Relaxed structures from a DFT study of B on Be's site next to Li on Be's site in BeO (P63mc)

They can include metastable forms, forms that only their symmetry keeps from distorting, and reference structures, such as a clean host or a free molecule. Many lattices were held, and may come from another functional. Learned potentials proposed many of the starting structures, and made any amorphous part.

A supercell with the defect (1 B, 50 Be, 1 Li and 52 O atoms), relaxed in HSE06:
104
Lattice="2.6907 -9.321 0 -9.4176 2.3303 0 0 -4.6605 -8.7411" pbc="T T T"
Be 0.02 -12.44 -8.724
Be -6.742 -10.106 -8.728
Be -1.345 -5.42 -8.734
O -6.714 -10.088 -7.061
O -4.034 -10.099 -7.086
O -1.342 -10.088 -7.091
O 1.341 -10.087 -7.079
O -5.376 -7.763 -7.09
O -2.685 -7.773 -7.082
O 0.002 -7.771 -7.113
O -1.341 -5.459 -7.055
O -6.74 -5.439 -7.077
O -4.036 -5.432 -7.093
O -8.082 -3.111 -7.083
O -5.381 -3.104 -7.096
O -2.705 -3.099 -7.065
Be -2.689 -10.87 -6.563
Be -0.003 -10.877 -6.553
Be -6.723 -8.54 -6.553
Be -4.037 -8.546 -6.559
Be -1.332 -8.536 -6.596
Be 1.326 -8.536 -6.569
Be -5.383 -6.213 -6.56
Be -2.696 -6.214 -6.556
Be -0.002 -6.232 -6.589
Be -6.727 -3.877 -6.562
Be -4.04 -3.881 -6.551
Be -1.343 -3.884 -6.569
Be -8.074 -1.552 -6.554
O -0.01 -10.883 -4.912
O -6.731 -8.532 -4.911
O -4.024 -8.544 -4.906
O -1.25 -8.479 -4.892
O -0.005 -6.33 -4.887
O -5.4 -6.215 -4.918
O -2.703 -6.215 -4.9
O -6.721 -3.862 -4.918
O -4.044 -3.886 -4.901
O -1.338 -3.902 -4.902
O -8.075 -1.57 -4.901
O -5.367 -1.527 -4.909
O 1.218 -8.469 -4.843
Be -1.324 -10.114 -4.356
Be -5.392 -7.762 -4.364
Be -2.713 -7.744 -4.354
B -0.029 -7.749 -4.356
Be -4.054 -5.435 -4.361
Be -1.377 -5.437 -4.358
Be -8.042 -3.111 -4.356
Be -5.372 -3.092 -4.362
Be -2.694 -3.12 -4.365
Be 0 -3.109 -4.365
Be -6.725 -0.775 -4.366
Be 1.326 -10.143 -4.327
Be -6.699 -5.392 -4.331
O -0.125 -7.695 -2.907
O 1.341 -10.253 -2.763
O -6.593 -5.353 -2.765
O -5.388 -7.768 -2.723
O -2.716 -7.768 -2.723
O -4.013 -5.441 -2.719
O -1.352 -5.426 -2.725
O -8.066 -3.117 -2.728
O -5.363 -3.072 -2.719
O -2.703 -3.132 -2.721
O 0.018 -3.136 -2.721
O -6.725 -0.775 -2.721
O -4.029 -0.765 -2.727
Be -4.056 -8.543 -2.183
Be -1.366 -8.539 -2.211
Li 1.354 -8.547 -2.195
Be -5.382 -6.196 -2.191
Be -2.694 -6.21 -2.182
Be -0.007 -6.199 -2.212
Be -6.696 -3.889 -2.185
Be -4.038 -3.888 -2.186
Be -1.348 -3.879 -2.192
Be -8.065 -1.563 -2.189
Be -2.672 -1.572 -2.188
Be -0.016 -1.567 -2.196
Be -5.374 -1.542 -2.181
O -1.335 -8.535 -0.561
O 0.002 -6.225 -0.558
O -5.38 -6.214 -0.528
O -2.689 -6.214 -0.534
O -6.723 -3.879 -0.527
O -4.037 -3.885 -0.531
O -1.346 -3.886 -0.539
O -8.068 -1.559 -0.538
O -2.692 -1.558 -0.528
O 0 -1.556 -0.534
O -5.38 -1.545 -0.53
O -6.729 0.776 -0.531
O 1.343 -8.544 -0.383
Be -2.685 -7.767 -0.01
Be -4.042 -5.439 -0.002
Be -1.341 -5.442 -0.013
Be 1.35 -5.445 -0.009
Be -5.381 -3.106 -0.001
Be -2.692 -3.106 -0.006
Be 0.002 -3.105 -0.027
Be -6.728 -0.777 -0.001
Be -4.027 -0.771 -0.01
Be -8.08 1.558 -0.009

A supercell with the defect (1 B, 50 Be, 1 Li and 52 O atoms), relaxed in PBEsol:
104
Lattice="2.6907 -9.321 0 -9.4176 2.3303 0 0 -4.6605 -8.7411" pbc="T T T"
Be 0.019 -12.439 -8.724
Be -6.74 -10.105 -8.73
Be -1.345 -5.422 -8.735
O -6.713 -10.087 -7.063
O -4.034 -10.1 -7.087
O -1.342 -10.088 -7.091
O 1.342 -10.088 -7.079
O -5.376 -7.763 -7.091
O -2.685 -7.773 -7.082
O 0.002 -7.771 -7.112
O -1.341 -5.459 -7.056
O -6.74 -5.439 -7.077
O -4.036 -5.432 -7.093
O -8.081 -3.11 -7.083
O -5.381 -3.104 -7.096
O -2.705 -3.099 -7.065
Be -2.689 -10.871 -6.563
Be -0.003 -10.877 -6.553
Be -6.722 -8.54 -6.554
Be -4.038 -8.547 -6.56
Be -1.333 -8.536 -6.595
Be 1.327 -8.537 -6.567
Be -5.383 -6.213 -6.561
Be -2.696 -6.214 -6.556
Be -0.001 -6.232 -6.588
Be -6.727 -3.877 -6.563
Be -4.04 -3.881 -6.55
Be -1.343 -3.884 -6.571
Be -8.074 -1.552 -6.554
O -0.009 -10.881 -4.913
O -6.731 -8.53 -4.912
O -4.024 -8.544 -4.906
O -1.252 -8.481 -4.893
O -0.004 -6.328 -4.889
O -5.401 -6.216 -4.918
O -2.703 -6.215 -4.901
O -6.722 -3.863 -4.919
O -4.045 -3.886 -4.902
O -1.338 -3.901 -4.905
O -8.076 -1.569 -4.901
O -5.368 -1.527 -4.909
O 1.221 -8.471 -4.846
Be -1.325 -10.113 -4.356
Be -5.39 -7.762 -4.364
Be -2.711 -7.746 -4.354
B -0.028 -7.75 -4.356
Be -4.055 -5.435 -4.36
Be -1.375 -5.437 -4.359
Be -8.045 -3.111 -4.358
Be -5.373 -3.092 -4.362
Be -2.693 -3.119 -4.366
Be -0.001 -3.106 -4.365
Be -6.726 -0.776 -4.366
Be 1.327 -10.139 -4.329
Be -6.702 -5.395 -4.333
O -0.122 -7.697 -2.903
O 1.341 -10.248 -2.761
O -6.597 -5.355 -2.764
O -5.387 -7.768 -2.722
O -2.714 -7.769 -2.722
O -4.014 -5.442 -2.719
O -1.35 -5.426 -2.725
O -8.066 -3.117 -2.728
O -5.364 -3.072 -2.719
O -2.704 -3.131 -2.722
O 0.018 -3.135 -2.721
O -6.725 -0.776 -2.72
O -4.029 -0.766 -2.726
Be -4.056 -8.543 -2.182
Be -1.364 -8.54 -2.208
Li 1.353 -8.547 -2.193
Be -5.383 -6.199 -2.189
Be -2.692 -6.211 -2.182
Be -0.006 -6.199 -2.209
Be -6.698 -3.888 -2.184
Be -4.039 -3.889 -2.186
Be -1.348 -3.878 -2.191
Be -8.065 -1.564 -2.188
Be -2.674 -1.571 -2.186
Be -0.015 -1.565 -2.194
Be -5.374 -1.541 -2.18
O -1.335 -8.535 -0.56
O 0.002 -6.225 -0.557
O -5.38 -6.214 -0.529
O -2.689 -6.214 -0.534
O -6.723 -3.879 -0.527
O -4.037 -3.885 -0.531
O -1.346 -3.886 -0.538
O -8.068 -1.559 -0.537
O -2.692 -1.558 -0.528
O 0 -1.556 -0.533
O -5.38 -1.544 -0.53
O -6.728 0.776 -0.53
O 1.343 -8.544 -0.387
Be -2.685 -7.767 -0.009
Be -4.042 -5.439 -0.002
Be -1.341 -5.442 -0.012
Be 1.349 -5.445 -0.007
Be -5.381 -3.106 -0.001
Be -2.692 -3.106 -0.005
Be 0.002 -3.106 -0.026
Be -6.729 -0.777 0.001
Be -4.027 -0.77 -0.009
Be -8.08 1.558 -0.007

A supercell with the defect (1 B, 50 Be, 1 Li and 52 O atoms), relaxed in RPBE:
104
Lattice="2.6907 -9.321 0 -9.4176 2.3303 0 0 -4.6605 -8.7411" pbc="T T T"
Be 0.019 -12.439 -8.724
Be -6.741 -10.106 -8.73
Be -1.345 -5.421 -8.735
O -6.713 -10.087 -7.063
O -4.034 -10.1 -7.087
O -1.342 -10.088 -7.092
O 1.342 -10.088 -7.079
O -5.376 -7.763 -7.091
O -2.685 -7.773 -7.082
O 0.002 -7.771 -7.112
O -1.341 -5.459 -7.056
O -6.74 -5.439 -7.077
O -4.036 -5.432 -7.093
O -8.081 -3.11 -7.083
O -5.381 -3.104 -7.096
O -2.705 -3.099 -7.065
Be -2.689 -10.871 -6.563
Be -0.003 -10.877 -6.553
Be -6.722 -8.54 -6.554
Be -4.038 -8.547 -6.56
Be -1.333 -8.537 -6.596
Be 1.328 -8.537 -6.568
Be -5.383 -6.213 -6.561
Be -2.696 -6.214 -6.556
Be -0.001 -6.231 -6.589
Be -6.727 -3.877 -6.563
Be -4.04 -3.881 -6.55
Be -1.343 -3.884 -6.571
Be -8.074 -1.552 -6.554
O -0.009 -10.882 -4.913
O -6.731 -8.53 -4.912
O -4.025 -8.544 -4.906
O -1.255 -8.483 -4.893
O -0.004 -6.324 -4.889
O -5.401 -6.216 -4.918
O -2.703 -6.215 -4.901
O -6.722 -3.863 -4.92
O -4.045 -3.886 -4.902
O -1.338 -3.901 -4.904
O -8.076 -1.569 -4.901
O -5.368 -1.527 -4.909
O 1.225 -8.474 -4.845
Be -1.325 -10.113 -4.356
Be -5.39 -7.762 -4.364
Be -2.712 -7.746 -4.354
B -0.028 -7.75 -4.354
Be -4.055 -5.435 -4.361
Be -1.376 -5.436 -4.359
Be -8.044 -3.11 -4.357
Be -5.373 -3.092 -4.362
Be -2.693 -3.119 -4.366
Be -0.001 -3.106 -4.365
Be -6.726 -0.776 -4.366
Be 1.328 -10.139 -4.328
Be -6.701 -5.395 -4.332
O -0.121 -7.697 -2.899
O 1.341 -10.246 -2.761
O -6.599 -5.356 -2.763
O -5.388 -7.768 -2.722
O -2.715 -7.769 -2.722
O -4.014 -5.442 -2.719
O -1.351 -5.425 -2.725
O -8.065 -3.118 -2.727
O -5.364 -3.072 -2.719
O -2.704 -3.131 -2.721
O 0.018 -3.135 -2.721
O -6.725 -0.776 -2.72
O -4.029 -0.765 -2.726
Be -4.057 -8.543 -2.182
Be -1.365 -8.54 -2.208
Li 1.352 -8.546 -2.192
Be -5.383 -6.198 -2.19
Be -2.693 -6.211 -2.182
Be -0.006 -6.198 -2.209
Be -6.698 -3.889 -2.185
Be -4.039 -3.889 -2.186
Be -1.348 -3.877 -2.191
Be -8.064 -1.564 -2.188
Be -2.673 -1.571 -2.187
Be -0.016 -1.565 -2.195
Be -5.374 -1.541 -2.18
O -1.334 -8.535 -0.56
O 0.002 -6.225 -0.557
O -5.381 -6.214 -0.529
O -2.688 -6.214 -0.534
O -6.723 -3.879 -0.528
O -4.037 -3.885 -0.531
O -1.346 -3.886 -0.538
O -8.068 -1.56 -0.537
O -2.692 -1.558 -0.528
O 0 -1.556 -0.534
O -5.38 -1.544 -0.53
O -6.729 0.776 -0.53
O 1.343 -8.544 -0.388
Be -2.685 -7.767 -0.009
Be -4.042 -5.439 -0.002
Be -1.341 -5.442 -0.013
Be 1.349 -5.445 -0.007
Be -5.381 -3.106 -0.002
Be -2.692 -3.106 -0.005
Be 0.002 -3.105 -0.027
Be -6.729 -0.777 0.001
Be -4.027 -0.77 -0.009
Be -8.08 1.558 -0.008

A supercell with the defect (1 B, 50 Be, 1 Li and 52 O atoms), relaxed in r2SCAN:
104
Lattice="2.6907 -9.321 0 -9.4176 2.3303 0 0 -4.6605 -8.7411" pbc="T T T"
Be 0.021 -12.44 -8.726
Be -6.743 -10.107 -8.73
Be -1.345 -5.419 -8.737
O -6.715 -10.088 -7.061
O -4.035 -10.1 -7.087
O -1.342 -10.088 -7.091
O 1.341 -10.088 -7.079
O -5.377 -7.764 -7.09
O -2.685 -7.773 -7.082
O 0.002 -7.771 -7.113
O -1.341 -5.459 -7.056
O -6.741 -5.439 -7.077
O -4.036 -5.432 -7.092
O -8.082 -3.111 -7.083
O -5.382 -3.104 -7.096
O -2.705 -3.099 -7.065
Be -2.689 -10.87 -6.564
Be -0.003 -10.877 -6.553
Be -6.723 -8.541 -6.553
Be -4.037 -8.546 -6.56
Be -1.332 -8.536 -6.597
Be 1.327 -8.536 -6.572
Be -5.383 -6.213 -6.559
Be -2.695 -6.214 -6.556
Be -0.002 -6.232 -6.591
Be -6.727 -3.877 -6.562
Be -4.039 -3.881 -6.551
Be -1.343 -3.884 -6.569
Be -8.075 -1.552 -6.554
O -0.009 -10.883 -4.911
O -6.731 -8.532 -4.911
O -4.024 -8.543 -4.905
O -1.251 -8.48 -4.892
O -0.004 -6.328 -4.887
O -5.4 -6.215 -4.917
O -2.702 -6.215 -4.9
O -6.721 -3.862 -4.918
O -4.044 -3.886 -4.901
O -1.338 -3.902 -4.902
O -8.075 -1.569 -4.901
O -5.367 -1.527 -4.909
O 1.221 -8.471 -4.843
Be -1.324 -10.116 -4.356
Be -5.392 -7.761 -4.364
B -0.027 -7.75 -4.354
Be -2.714 -7.744 -4.353
Be -4.053 -5.435 -4.36
Be -1.377 -5.436 -4.357
Be -8.04 -3.11 -4.356
Be -5.372 -3.092 -4.362
Be -2.694 -3.12 -4.365
Be 0.001 -3.109 -4.364
Be -6.724 -0.775 -4.366
Be 1.326 -10.143 -4.325
Be -6.699 -5.393 -4.329
O -0.123 -7.697 -2.903
O 1.341 -10.25 -2.762
O -6.596 -5.354 -2.765
O -5.388 -7.768 -2.723
O -2.716 -7.769 -2.723
O -4.014 -5.441 -2.719
O -1.352 -5.426 -2.725
O -8.066 -3.117 -2.728
O -5.364 -3.072 -2.719
O -2.704 -3.131 -2.721
O 0.017 -3.136 -2.721
O -6.726 -0.776 -2.721
O -4.03 -0.766 -2.727
Be -4.056 -8.542 -2.183
Be -1.366 -8.541 -2.209
Li 1.352 -8.546 -2.196
Be -5.385 -6.197 -2.19
Be -2.695 -6.21 -2.182
Be -0.006 -6.198 -2.211
Be -6.698 -3.89 -2.185
Be -4.037 -3.888 -2.186
Be -1.348 -3.879 -2.192
Be -8.065 -1.562 -2.189
Be -2.671 -1.57 -2.187
Be -0.017 -1.564 -2.196
Be -5.375 -1.543 -2.181
O -1.335 -8.535 -0.56
O 0.002 -6.224 -0.557
O -5.38 -6.215 -0.528
O -2.688 -6.214 -0.534
O -6.723 -3.879 -0.527
O -4.037 -3.885 -0.531
O -1.345 -3.886 -0.539
O -8.068 -1.559 -0.538
O -2.692 -1.558 -0.528
O 0.001 -1.556 -0.533
O -5.38 -1.545 -0.53
O -6.728 0.776 -0.531
O 1.343 -8.544 -0.387
Be -2.685 -7.767 -0.01
Be -4.043 -5.439 -0.002
Be -1.341 -5.442 -0.014
Be 1.35 -5.444 -0.009
Be -5.382 -3.106 -0.001
Be -2.692 -3.106 -0.006
Be 0.002 -3.105 -0.028
Be -6.728 -0.777 -0.001
Be -4.027 -0.771 -0.01
Be -8.08 1.558 -0.009
